Relaxed structures from a DFT study of Hf on Mo's site at the top of the slip by 1/2[1-11] on (110) in Mo (Im-3m)

They can include metastable forms and reference structures, such as a clean host or a free molecule. Learned potentials proposed many of the starting structures, and made any amorphous part.

A guest at one site (HfMo119), relaxed in r2SCAN with the slip held:
120
Lattice="7.2765 -5.1453 0 1.8191 10.2905 0 0.4548 -1.2863 22.4573" pbc="T T T"
Mo 5.458 -3.859 1.022
Mo 1.819 -1.285 1.022
Mo 4.547 -1.287 1.024
Mo 7.278 -1.286 1.021
Mo 0.909 1.286 1.023
Mo 3.639 1.287 1.022
Mo 6.367 1.285 1.025
Mo 2.728 3.859 1.022
Mo 5.458 3.86 1.019
Mo 8.185 3.858 1.022
Mo 1.819 6.432 1.018
Mo 4.548 6.431 1.025
Mo 7.277 -5.145 3.249
Mo 3.639 -2.571 3.244
Mo 6.367 -2.573 3.247
Mo 2.728 0 3.247
Mo 5.458 0 3.243
Mo 1.819 2.573 3.248
Mo 4.545 2.573 3.249
Mo 7.276 2.572 3.243
Mo 3.64 5.146 3.243
Mo 8.187 -0.002 3.25
Mo 6.369 5.144 3.25
Mo 2.727 7.719 3.25
Mo 5.457 -3.857 5.469
Mo 1.825 -1.289 5.469
Mo 4.548 -1.287 5.475
Mo 7.271 -1.284 5.47
Mo 0.909 1.287 5.472
Mo 3.638 1.285 5.469
Mo 6.366 1.29 5.471
Mo 2.723 3.854 5.48
Mo 5.458 3.859 5.475
Mo 8.192 3.863 5.48
Mo 1.82 6.431 5.471
Mo 4.548 6.428 5.472
Mo 7.272 -5.167 7.676
Mo 3.649 -2.577 7.677
Mo 6.37 -2.577 7.706
Mo 2.725 0.005 7.703
Mo 5.447 0.003 7.677
Mo 8.177 0.008 7.69
Mo 1.823 2.594 7.677
Mo 4.545 2.577 7.69
Mo 7.274 2.565 7.69
Mo 6.37 5.141 7.69
Mo 3.64 5.153 7.691
Mo 2.737 7.71 7.69
Mo 5.401 -3.865 9.947
Mo 1.857 -1.393 9.91
Mo 4.547 -1.285 9.91
Mo 7.238 -1.18 9.911
Mo 3.695 1.294 9.945
Mo 6.354 1.307 9.906
Mo 8.187 3.832 9.921
Mo 2.727 3.884 9.921
Mo 5.458 3.859 9.915
Mo 1.819 6.43 9.93
Mo 4.56 6.411 9.906
Hf 0.912 1.285 10.005
Mo 3.179 -1.269 12.35
Mo 5.915 -1.303 12.35
Mo 1.373 3.835 12.348
Mo 4.098 3.854 12.35
Mo 2.264 9.029 12.347
Mo 6.787 -3.862 12.439
Mo 2.308 1.293 12.438
Mo 5.025 1.282 12.372
Mo 7.732 1.276 12.35
Mo 6.817 3.863 12.351
Mo 3.184 6.441 12.35
Mo 5.891 6.433 12.37
Mo 4.991 -2.562 14.592
Mo 7.727 -2.564 14.602
Mo 1.368 -0.008 14.602
Mo 4.105 -0.01 14.591
Mo 6.83 -0.005 14.579
Mo 3.185 2.573 14.586
Mo 5.917 2.574 14.58
Mo 8.639 2.574 14.574
Mo 2.276 5.143 14.574
Mo 4.998 5.144 14.582
Mo 7.729 5.144 14.585
Mo 4.085 7.723 14.578
Mo 6.818 -3.858 16.807
Mo 3.182 -1.287 16.81
Mo 5.912 -1.286 16.809
Mo 2.277 1.286 16.805
Mo 5.004 1.285 16.802
Mo 7.733 1.285 16.799
Mo 1.368 3.858 16.803
Mo 4.096 3.861 16.803
Mo 6.821 3.857 16.804
Mo 3.182 6.432 16.799
Mo 5.911 6.432 16.801
Mo 2.271 9.005 16.802
Mo 5.002 -2.573 19.032
Mo 7.733 -2.572 19.03
Mo 1.363 -0.001 19.032
Mo 4.094 0 19.031
Mo 6.822 0.001 19.029
Mo 3.185 2.573 19.032
Mo 5.914 2.573 19.028
Mo 8.641 2.571 19.03
Mo 2.274 5.147 19.029
Mo 5.001 5.145 19.029
Mo 7.73 5.146 19.03
Mo 4.092 7.717 19.028
Mo 6.821 -3.859 21.255
Mo 3.183 -1.287 21.255
Mo 5.913 -1.285 21.254
Mo 2.275 1.287 21.254
Mo 5.004 1.286 21.257
Mo 7.732 1.288 21.252
Mo 1.364 3.859 21.255
Mo 4.094 3.859 21.252
Mo 6.82 3.858 21.254
Mo 3.184 6.43 21.255
Mo 5.911 6.432 21.255
Mo 2.274 9.005 21.252

A guest at one site (HfMo119), relaxed in r2SCAN with the slip held:
120
Lattice="7.2765 -5.1453 0 1.8191 10.2905 0 0.4548 -1.2863 22.4573" pbc="T T T"
Mo 5.457 -3.859 1.019
Mo 1.82 -1.286 1.019
Mo 4.548 -1.288 1.017
Mo 7.279 -1.288 1.022
Mo 0.91 1.286 1.021
Mo 3.637 1.288 1.022
Mo 6.366 1.284 1.016
Mo 2.729 3.861 1.016
Mo 5.459 3.858 1.022
Mo 8.185 3.859 1.021
Mo 1.817 6.434 1.022
Mo 4.547 6.432 1.016
Mo 7.276 -5.145 3.24
Mo 3.638 -2.572 3.243
Mo 6.364 -2.571 3.24
Mo 2.733 -0.004 3.239
Mo 5.459 0.001 3.245
Mo 8.186 0 3.248
Mo 4.548 2.573 3.247
Mo 3.637 5.144 3.245
Mo 6.362 5.149 3.24
Mo 2.732 7.716 3.24
Mo 1.818 2.569 3.254
Mo 7.278 2.576 3.253
Mo 0.926 1.307 5.438
Mo 8.169 3.838 5.439
Mo 5.454 -3.856 5.474
Mo 1.823 -1.289 5.474
Mo 4.549 -1.29 5.464
Mo 7.275 -1.28 5.474
Mo 3.648 1.284 5.473
Mo 6.361 1.278 5.476
Mo 2.735 3.867 5.476
Mo 5.448 3.861 5.473
Mo 1.822 6.425 5.474
Mo 4.546 6.436 5.464
Hf 7.276 -5.145 7.716
Mo 3.638 -2.573 7.708
Mo 6.353 -2.53 7.707
Mo 2.778 -0.002 7.7
Mo 5.454 -0.008 7.699
Mo 8.186 0 7.699
Mo 1.829 2.582 7.699
Mo 4.548 2.573 7.697
Mo 7.267 2.563 7.698
Mo 6.318 5.147 7.699
Mo 3.642 5.154 7.701
Mo 2.742 7.675 7.707
Mo 5.455 -3.861 9.945
Mo 1.821 -1.286 9.944
Mo 4.554 -1.297 9.945
Mo 7.279 -1.287 9.922
Mo 3.656 1.272 9.921
Mo 6.357 1.282 9.916
Mo 2.739 3.866 9.917
Mo 5.44 3.871 9.921
Mo 1.815 6.432 9.922
Mo 4.542 6.442 9.945
Mo 0.945 1.297 9.996
Mo 8.152 3.851 9.997
Mo 4.999 1.283 12.346
Mo 7.738 1.288 12.348
Mo 1.358 3.857 12.346
Mo 4.097 3.862 12.348
Mo 6.805 -3.871 12.389
Mo 3.18 -1.287 12.371
Mo 5.908 -1.28 12.361
Mo 2.269 1.307 12.37
Mo 6.826 3.838 12.37
Mo 3.187 6.427 12.36
Mo 5.916 6.433 12.374
Mo 2.29 9.016 12.392
Mo 5 -2.572 14.585
Mo 7.728 -2.571 14.583
Mo 1.365 -0.001 14.588
Mo 4.091 0.001 14.579
Mo 6.822 0 14.575
Mo 3.183 2.574 14.576
Mo 5.913 2.572 14.577
Mo 8.644 2.571 14.582
Mo 2.274 5.145 14.576
Mo 5.004 5.145 14.578
Mo 7.73 5.146 14.59
Mo 4.095 7.717 14.587
Mo 6.821 -3.859 16.802
Mo 3.183 -1.286 16.801
Mo 5.912 -1.285 16.801
Mo 2.275 1.289 16.801
Mo 5.003 1.286 16.798
Mo 7.731 1.285 16.799
Mo 1.364 3.859 16.798
Mo 4.094 3.86 16.799
Mo 6.821 3.856 16.799
Mo 3.184 6.43 16.799
Mo 5.912 6.432 16.803
Mo 2.275 9.004 16.804
Mo 5.003 -2.572 19.026
Mo 7.732 -2.571 19.029
Mo 1.364 -0.001 19.028
Mo 4.094 0.001 19.028
Mo 6.822 0 19.025
Mo 3.183 2.572 19.025
Mo 5.912 2.573 19.027
Mo 8.64 2.571 19.026
Mo 2.274 5.145 19.028
Mo 5.002 5.144 19.026
Mo 7.731 5.146 19.029
Mo 4.093 7.718 19.028
Mo 5.002 1.286 21.247
Mo 1.364 3.859 21.246
Mo 6.822 -3.859 21.25
Mo 3.184 -1.287 21.251
Mo 5.913 -1.286 21.253
Mo 2.275 1.286 21.251
Mo 7.732 1.287 21.25
Mo 4.093 3.859 21.253
Mo 6.821 3.859 21.25
Mo 3.182 6.431 21.25
Mo 5.912 6.432 21.252
Mo 2.274 9.005 21.251

A guest at one site (HfMo119), relaxed in r2SCAN with the slip held:
120
Lattice="7.2765 -5.1453 0 1.8191 10.2905 0 0.4548 -1.2863 22.4573" pbc="T T T"
Mo 5.453 -3.856 1.012
Mo 1.823 -1.289 1.012
Mo 4.547 -1.286 1.015
Mo 7.272 -1.284 1.013
Mo 0.91 1.286 1.012
Mo 3.643 1.283 1.012
Mo 6.368 1.288 1.019
Mo 2.727 3.856 1.026
Mo 5.457 3.859 1.021
Mo 8.188 3.862 1.026
Mo 1.819 6.432 1.022
Mo 4.547 6.43 1.019
Mo 7.26 -5.167 3.211
Mo 3.639 -2.57 3.236
Mo 6.364 -2.571 3.244
Mo 2.731 -0.003 3.244
Mo 5.457 -0.002 3.236
Mo 8.184 0.007 3.249
Mo 1.836 2.595 3.211
Mo 4.555 2.572 3.247
Mo 6.36 5.145 3.247
Mo 2.731 7.711 3.249
Mo 7.27 2.564 3.25
Mo 3.645 5.154 3.25
Mo 5.407 -3.855 5.481
Mo 1.837 -1.33 5.483
Mo 4.548 -1.287 5.484
Mo 7.259 -1.242 5.484
Hf 0.909 1.287 5.487
Mo 3.688 1.282 5.481
Mo 6.362 1.279 5.481
Mo 8.178 3.849 5.483
Mo 2.737 3.869 5.483
Mo 5.457 3.859 5.483
Mo 1.819 6.432 5.481
Mo 4.553 6.439 5.481
Mo 3.636 -2.569 7.723
Mo 6.363 -2.573 7.72
Mo 2.733 0 7.72
Mo 5.46 -0.003 7.722
Mo 8.182 0.006 7.709
Mo 4.56 2.571 7.711
Mo 7.27 2.564 7.705
Mo 6.355 5.148 7.71
Mo 3.644 5.154 7.705
Mo 2.733 7.711 7.709
Mo 7.256 -5.165 7.753
Mo 1.839 2.592 7.753
Mo 5.444 -3.848 9.948
Mo 1.819 -1.284 9.941
Mo 4.549 -1.288 9.936
Mo 7.277 -1.287 9.941
Mo 3.652 1.275 9.947
Mo 6.372 1.284 9.933
Mo 2.726 3.857 9.913
Mo 5.457 3.86 9.922
Mo 8.188 3.861 9.912
Mo 1.819 6.433 9.924
Mo 4.542 6.433 9.932
Mo 0.909 1.286 9.952
Mo 2.273 9.003 12.35
Mo 6.821 -3.859 12.371
Mo 3.186 -1.284 12.367
Mo 5.908 -1.288 12.364
Mo 2.275 1.287 12.367
Mo 5.004 1.29 12.368
Mo 7.73 1.287 12.357
Mo 1.365 3.861 12.351
Mo 4.094 3.853 12.35
Mo 6.822 3.865 12.351
Mo 3.184 6.43 12.357
Mo 5.91 6.427 12.367
Mo 5.002 -2.572 14.58
Mo 7.733 -2.572 14.577
Mo 1.363 -0.001 14.58
Mo 4.093 0 14.58
Mo 6.824 -0.002 14.578
Mo 3.182 2.574 14.579
Mo 5.913 2.573 14.575
Mo 8.639 2.572 14.575
Mo 2.275 5.145 14.574
Mo 5.003 5.146 14.577
Mo 7.733 5.144 14.576
Mo 4.091 7.72 14.576
Mo 6.821 -3.859 16.797
Mo 3.183 -1.287 16.798
Mo 5.913 -1.286 16.796
Mo 2.274 1.286 16.797
Mo 5.004 1.287 16.798
Mo 7.732 1.287 16.794
Mo 1.365 3.86 16.798
Mo 4.093 3.858 16.795
Mo 6.821 3.859 16.797
Mo 3.183 6.431 16.797
Mo 5.911 6.431 16.796
Mo 2.274 9.004 16.796
Mo 5.003 -2.573 19.024
Mo 7.732 -2.572 19.023
Mo 1.364 0 19.024
Mo 4.094 0 19.023
Mo 6.822 0 19.026
Mo 3.184 2.573 19.024
Mo 5.912 2.573 19.02
Mo 8.641 2.572 19.024
Mo 2.274 5.146 19.02
Mo 5.002 5.145 19.026
Mo 7.731 5.144 19.023
Mo 4.092 7.718 19.023
Mo 6.822 -3.859 21.248
Mo 3.183 -1.286 21.247
Mo 5.912 -1.287 21.244
Mo 2.274 1.286 21.25
Mo 7.731 1.285 21.245
Mo 4.093 3.86 21.245
Mo 5.912 6.432 21.244
Mo 5.001 1.287 21.251
Mo 1.366 3.858 21.251
Mo 6.823 3.858 21.251
Mo 3.182 6.433 21.251
Mo 2.273 9.004 21.25

A guest at one site (HfMo119), relaxed in r2SCAN with the slip held:
120
Lattice="7.2765 -5.1453 0 1.8191 10.2905 0 0.4548 -1.2863 22.4573" pbc="T T T"
Mo 5.454 -3.856 1.014
Mo 1.823 -1.289 1.013
Mo 4.547 -1.288 1.008
Mo 7.274 -1.279 1.02
Mo 0.926 1.309 0.982
Mo 3.645 1.286 1.019
Mo 6.36 1.278 1.022
Mo 8.171 3.836 0.982
Mo 2.736 3.868 1.022
Mo 5.45 3.859 1.019
Mo 1.822 6.424 1.02
Mo 4.549 6.434 1.008
Hf 7.276 -5.145 3.254
Mo 3.638 -2.573 3.253
Mo 6.349 -2.528 3.253
Mo 2.777 -0.003 3.252
Mo 5.451 -0.007 3.254
Mo 8.186 0 3.253
Mo 1.827 2.583 3.254
Mo 4.548 2.573 3.254
Mo 7.269 2.562 3.254
Mo 6.319 5.149 3.252
Mo 3.644 5.152 3.254
Mo 2.747 7.673 3.253
Mo 5.454 -3.857 5.495
Mo 1.823 -1.289 5.494
Mo 4.548 -1.289 5.5
Mo 7.273 -1.279 5.489
Mo 0.927 1.31 5.524
Mo 3.645 1.286 5.489
Mo 6.36 1.277 5.486
Mo 8.168 3.836 5.525
Mo 2.735 3.868 5.486
Mo 5.45 3.859 5.489
Mo 1.822 6.424 5.488
Mo 4.548 6.434 5.5
Mo 7.277 -5.145 7.719
Mo 3.638 -2.573 7.718
Mo 6.364 -2.569 7.718
Mo 2.734 -0.004 7.718
Mo 5.457 0.002 7.712
Mo 8.186 0 7.709
Mo 1.817 2.571 7.705
Mo 4.548 2.573 7.709
Mo 7.279 2.574 7.704
Mo 3.638 5.143 7.712
Mo 6.362 5.149 7.718
Mo 2.732 7.714 7.718
Mo 5.458 -3.859 9.932
Mo 1.819 -1.287 9.932
Mo 4.55 -1.288 9.936
Mo 7.278 -1.286 9.926
Mo 0.91 1.29 9.929
Mo 3.634 1.292 9.928
Mo 6.366 1.286 9.938
Mo 2.731 3.86 9.937
Mo 5.461 3.853 9.927
Mo 8.186 3.856 9.928
Mo 1.817 6.432 9.926
Mo 4.545 6.432 9.936
Mo 6.824 -3.861 12.355
Mo 3.182 -1.288 12.357
Mo 5.915 -1.285 12.358
Mo 2.278 1.284 12.358
Mo 5.004 1.282 12.359
Mo 7.731 1.289 12.362
Mo 1.363 3.856 12.359
Mo 4.093 3.863 12.36
Mo 6.819 3.861 12.354
Mo 3.18 6.429 12.355
Mo 5.913 6.436 12.358
Mo 2.273 9.006 12.357
Mo 5.004 -2.573 14.573
Mo 7.733 -2.572 14.577
Mo 1.365 -0.001 14.574
Mo 4.094 -0.001 14.577
Mo 6.822 0 14.574
Mo 3.184 2.572 14.574
Mo 5.911 2.574 14.577
Mo 8.639 2.573 14.574
Mo 2.274 5.145 14.577
Mo 5.002 5.145 14.573
Mo 7.731 5.146 14.575
Mo 4.092 7.718 14.575
Mo 6.823 -3.859 16.792
Mo 3.184 -1.286 16.793
Mo 5.913 -1.286 16.796
Mo 2.274 1.286 16.794
Mo 5.003 1.286 16.791
Mo 7.731 1.287 16.794
Mo 1.364 3.858 16.791
Mo 4.092 3.859 16.797
Mo 6.821 3.859 16.792
Mo 3.182 6.432 16.792
Mo 5.912 6.432 16.794
Mo 2.273 9.005 16.793
Mo 5.002 -2.574 19.017
Mo 7.733 -2.574 19.024
Mo 1.365 0 19.022
Mo 4.092 0.002 19.024
Mo 6.821 -0.002 19.018
Mo 3.184 2.574 19.018
Mo 5.914 2.572 19.024
Mo 8.64 2.572 19.022
Mo 2.272 5.147 19.024
Mo 5.002 5.146 19.017
Mo 7.731 5.145 19.02
Mo 4.093 7.718 19.02
Mo 6.817 -3.856 21.24
Mo 3.188 -1.289 21.24
Mo 5.914 -1.285 21.247
Mo 5.002 1.286 21.249
Mo 1.365 3.859 21.25
Mo 4.092 3.857 21.247
Mo 6.817 3.862 21.241
Mo 3.188 6.429 21.24
Mo 5.912 6.432 21.242
Mo 2.274 9.004 21.24
Mo 2.272 1.283 21.255
Mo 7.733 1.289 21.254

A guest at one site (HfMo119), relaxed in r2SCAN with the slip held:
120
Lattice="7.2765 -5.1453 0 1.8191 10.2905 0 0.4548 -1.2863 22.4573" pbc="T T T"
Mo 5.409 -3.857 1.025
Mo 1.837 -1.331 1.025
Mo 4.548 -1.286 1.025
Mo 7.258 -1.242 1.026
Hf 0.91 1.287 1.024
Mo 3.686 1.284 1.025
Mo 6.361 1.279 1.026
Mo 8.179 3.848 1.026
Mo 2.737 3.87 1.026
Mo 5.457 3.859 1.026
Mo 1.819 6.432 1.025
Mo 4.554 6.439 1.025
Mo 7.259 -5.168 3.296
Mo 3.64 -2.571 3.27
Mo 6.364 -2.57 3.264
Mo 2.732 -0.003 3.264
Mo 5.456 -0.002 3.27
Mo 8.183 0.007 3.259
Mo 1.836 2.596 3.295
Mo 4.555 2.573 3.26
Mo 7.27 2.564 3.256
Mo 6.36 5.145 3.259
Mo 3.645 5.154 3.256
Mo 2.732 7.71 3.259
Mo 5.453 -3.856 5.497
Mo 1.823 -1.289 5.496
Mo 4.548 -1.287 5.495
Mo 7.272 -1.283 5.496
Mo 0.909 1.286 5.496
Mo 3.642 1.283 5.496
Mo 6.368 1.289 5.49
Mo 2.726 3.857 5.483
Mo 5.457 3.859 5.488
Mo 8.189 3.861 5.483
Mo 1.819 6.432 5.487
Mo 4.547 6.429 5.49
Mo 7.277 -5.146 7.709
Mo 3.638 -2.572 7.714
Mo 6.367 -2.573 7.712
Mo 2.728 0 7.712
Mo 5.457 0 7.714
Mo 8.187 -0.001 7.708
Mo 1.819 2.573 7.71
Mo 4.545 2.575 7.708
Mo 7.276 2.572 7.714
Mo 3.639 5.146 7.715
Mo 6.369 5.143 7.708
Mo 2.728 7.718 7.708
Mo 5.458 -3.859 9.927
Mo 1.819 -1.287 9.929
Mo 4.547 -1.287 9.927
Mo 7.278 -1.284 9.929
Mo 0.908 1.286 9.929
Mo 3.638 1.288 9.929
Mo 6.366 1.288 9.924
Mo 2.727 3.858 9.93
Mo 5.458 3.859 9.934
Mo 8.186 3.858 9.928
Mo 1.82 6.433 9.935
Mo 4.55 6.428 9.925
Mo 6.822 -3.859 12.354
Mo 3.184 -1.286 12.355
Mo 5.912 -1.287 12.353
Mo 2.275 1.287 12.354
Mo 5.003 1.287 12.355
Mo 7.731 1.284 12.354
Mo 1.364 3.858 12.357
Mo 4.092 3.86 12.355
Mo 6.822 3.859 12.358
Mo 3.183 6.433 12.358
Mo 5.911 6.431 12.352
Mo 2.274 9.005 12.354
Mo 5.003 -2.573 14.572
Mo 7.732 -2.573 14.571
Mo 1.364 0 14.572
Mo 4.094 0.001 14.57
Mo 6.822 0 14.574
Mo 3.183 2.573 14.572
Mo 5.912 2.573 14.569
Mo 8.641 2.572 14.572
Mo 2.274 5.146 14.569
Mo 5.002 5.145 14.574
Mo 7.731 5.145 14.571
Mo 4.093 7.718 14.571
Mo 6.821 -3.859 16.79
Mo 3.184 -1.286 16.79
Mo 5.912 -1.286 16.788
Mo 2.274 1.286 16.792
Mo 5.001 1.287 16.793
Mo 7.73 1.285 16.788
Mo 1.366 3.858 16.794
Mo 4.094 3.86 16.789
Mo 6.823 3.858 16.793
Mo 3.183 6.433 16.794
Mo 5.912 6.432 16.787
Mo 2.274 9.004 16.792
Mo 5.002 -2.573 19.015
Mo 7.727 -2.57 19.014
Mo 1.365 0 19.012
Mo 4.098 -0.003 19.013
Mo 6.823 0.002 19.02
Mo 3.181 2.57 19.026
Mo 5.912 2.573 19.022
Mo 8.643 2.575 19.026
Mo 2.274 5.145 19.023
Mo 5.002 5.144 19.02
Mo 7.727 5.148 19.013
Mo 4.097 7.715 19.013
Mo 6.818 -3.856 21.242
Mo 3.188 -1.289 21.241
Mo 5.911 -1.288 21.237
Mo 2.29 1.31 21.211
Mo 5.009 1.287 21.247
Mo 1.362 3.866 21.248
Mo 6.815 3.859 21.248
Mo 3.187 6.425 21.248
Mo 5.913 6.434 21.237
Mo 2.257 8.981 21.211
Mo 7.725 1.277 21.251
Mo 4.1 3.868 21.251
